Relaxed surfaces of WTi (Fd-3m)

Miller indices refer to the conventional cell with roughly a = 6.3 Å. A slab's termination, or an adsorbate's site, needn't be the most stable one. Unless it was free, the lattice is the bulk crystal's, which may come from another functional.

A (110) slab (14 Ti and 14 W atoms), relaxed in PBEsol:
28
Lattice="4.459 0 0 0 6.306 0 0 0 28.1171" pbc="T T F"
Ti 0 3.113 7.336
Ti 2.23 4.769 7.336
W 0 0.034 7.548
W 2.23 1.543 7.548
Ti 0 1.579 9.61
W 2.23 3.162 9.587
W 0 4.721 9.587
Ti 2.23 6.304 9.61
W 2.23 1.58 11.839
Ti 0 3.162 11.822
Ti 2.23 4.72 11.822
W 0 6.303 11.839
Ti 2.23 0.005 14.059
Ti 0 1.572 14.059
W 2.23 3.149 14.059
W 0 4.734 14.059
W 2.23 1.58 16.278
Ti 0 3.162 16.295
Ti 2.23 4.72 16.295
W 0 6.303 16.278
Ti 0 1.579 18.507
W 2.23 3.162 18.53
W 0 4.721 18.53
Ti 2.23 6.304 18.507
W 0 0.034 20.569
W 2.23 1.543 20.569
Ti 0 3.113 20.781
Ti 2.23 4.769 20.781

A (111) slab (8 Ti and 8 W atoms), relaxed in PBEsol:
16
Lattice="4.459 0 0 -2.2295 3.8616 0 0 0 28.3929" pbc="T T F"
Ti 0 2.574 7.471
W 2.23 1.287 8.449
W 0 0 9.14
Ti 0 2.574 10.08
Ti 2.23 1.287 11.013
W 0 0 11.916
W 0 2.574 12.837
Ti 2.23 1.287 13.755
Ti 0 0 14.638
W 0 2.574 15.556
W 2.23 1.287 16.477
Ti 0 0 17.38
Ti 0 2.574 18.313
W 2.23 1.287 19.253
W 0 0 19.944
Ti 0 2.574 20.922

A (100) slab (10 Ti and 10 W atoms), relaxed in PBEsol:
20
Lattice="4.459 0 0 0 4.459 0 0 0 28.9285" pbc="T T F"
Ti 2.23 0 7.402
W 0 2.23 7.63
Ti 0 0 8.9
W 2.23 2.23 8.948
W 2.23 0 10.515
Ti 0 2.23 10.486
W 0 0 12.105
Ti 2.23 2.23 12.107
Ti 2.23 0 13.673
W 0 2.23 13.668
Ti 0 0 15.255
W 2.23 2.23 15.261
W 2.23 0 16.824
Ti 0 2.23 16.821
W 0 0 18.414
Ti 2.23 2.23 18.442
Ti 2.23 0 20.029
W 0 2.23 19.981
W 2.23 2.23 21.299
Ti 0 0 21.527

A (331) slab (16 Ti and 16 W atoms), relaxed in PBEsol:
32
Lattice="4.459 0 0 2.2295 9.7182 0 0 0 25.9519" pbc="T T F"
Ti 4.459 3.11 7.517
W 2.229 1.491 7.976
W 4.459 0.086 8.261
Ti 4.459 8.198 8.42
Ti 2.229 6.569 8.736
W 4.459 5.115 9.289
W 2.229 3.593 9.528
Ti 4.459 2.062 9.941
Ti 2.229 0.522 10.297
W 2.23 8.673 10.614
W 4.459 7.159 10.949
Ti 2.229 5.624 11.328
Ti 4.459 4.087 11.72
W 2.229 2.555 12.098
W 4.459 1.008 12.47
Ti 4.459 9.183 12.79
Ti 2.23 7.696 13.162
W 4.459 6.153 13.482
W 2.23 4.606 13.854
Ti 4.459 3.074 14.232
Ti 2.23 1.536 14.624
W 0 0.002 15.003
W 4.459 8.206 15.338
Ti 2.23 6.639 15.655
Ti 4.459 5.099 16.011
W 2.23 3.568 16.424
W 4.459 2.046 16.663
Ti 2.23 0.592 17.216
Ti 2.23 8.681 17.532
W 4.459 7.075 17.691
W 2.23 5.67 17.976
Ti 4.459 4.051 18.435

A (221) slab (20 Ti and 20 W atoms), relaxed in PBEsol:
40
Lattice="4.459 0 0 0 13.3771 0 0 0 25.7755" pbc="T T F"
Ti 0 2.992 7.52
W 2.23 1.476 8.155
Ti 2.23 6.749 8.52
W 0 0.107 8.577
Ti 2.23 11.898 8.906
W 0 5.171 9.119
Ti 0 10.334 9.4
W 2.23 3.739 9.486
Ti 0 2.252 10.052
W 2.23 8.95 10.089
W 0 7.455 10.449
Ti 2.23 0.75 10.568
Ti 2.23 5.979 11.033
W 0 12.604 11.041
Ti 0 4.485 11.589
W 2.23 11.142 11.556
W 2.23 2.971 12.128
Ti 0 9.647 12.088
Ti 2.23 8.194 12.626
W 0 1.46 12.655
W 0 6.715 13.12
Ti 2.23 13.358 13.15
W 2.23 5.204 13.647
Ti 0 11.905 13.687
Ti 0 3.69 14.187
W 2.23 10.41 14.219
Ti 2.23 2.196 14.743
W 0 8.948 14.735
Ti 2.23 7.425 15.208
W 0 0.72 15.326
Ti 0 5.923 15.724
W 2.23 12.602 15.686
W 2.23 4.436 16.289
Ti 0 11.218 16.375
W 0 3.004 16.657
Ti 2.23 9.654 16.869
W 0 8.068 17.199
Ti 2.23 1.426 17.255
W 2.23 6.699 17.621
Ti 0 5.183 18.255

A (210) slab (16 Ti and 16 W atoms), relaxed in PBEsol:
32
Lattice="6.306 0 0 -3.153 7.0503 0 0 0 25.3155" pbc="T T F"
Ti 1.558 6.457 7.512
W -1.575 6.278 7.723
Ti 3.184 4.274 8.014
W 0.024 4.303 8.192
Ti 1.549 2.132 8.648
W 4.774 2.212 8.856
Ti 3.144 0.037 9.501
W 6.283 0.012 9.527
Ti -1.576 4.943 10.207
W 1.579 4.937 10.178
Ti 0.009 2.824 10.871
W 3.149 2.836 10.86
W 1.569 0.729 11.612
Ti 4.725 0.725 11.611
W 0.006 5.639 12.336
Ti 3.13 5.646 12.331
Ti 1.599 3.519 12.984
W 4.724 3.526 12.98
W 0.007 1.386 13.703
Ti 3.157 1.39 13.704
Ti -1.585 6.342 14.444
W 1.58 6.329 14.456
Ti -0.001 4.223 15.109
W 3.151 4.229 15.138
W 1.599 2.104 15.789
Ti 4.738 2.078 15.814
W -0.045 6.954 16.46
Ti -3.125 7.033 16.667
W -1.601 4.863 17.123
Ti 1.545 4.891 17.302
W -0.001 2.888 17.593
Ti 3.171 2.708 17.804
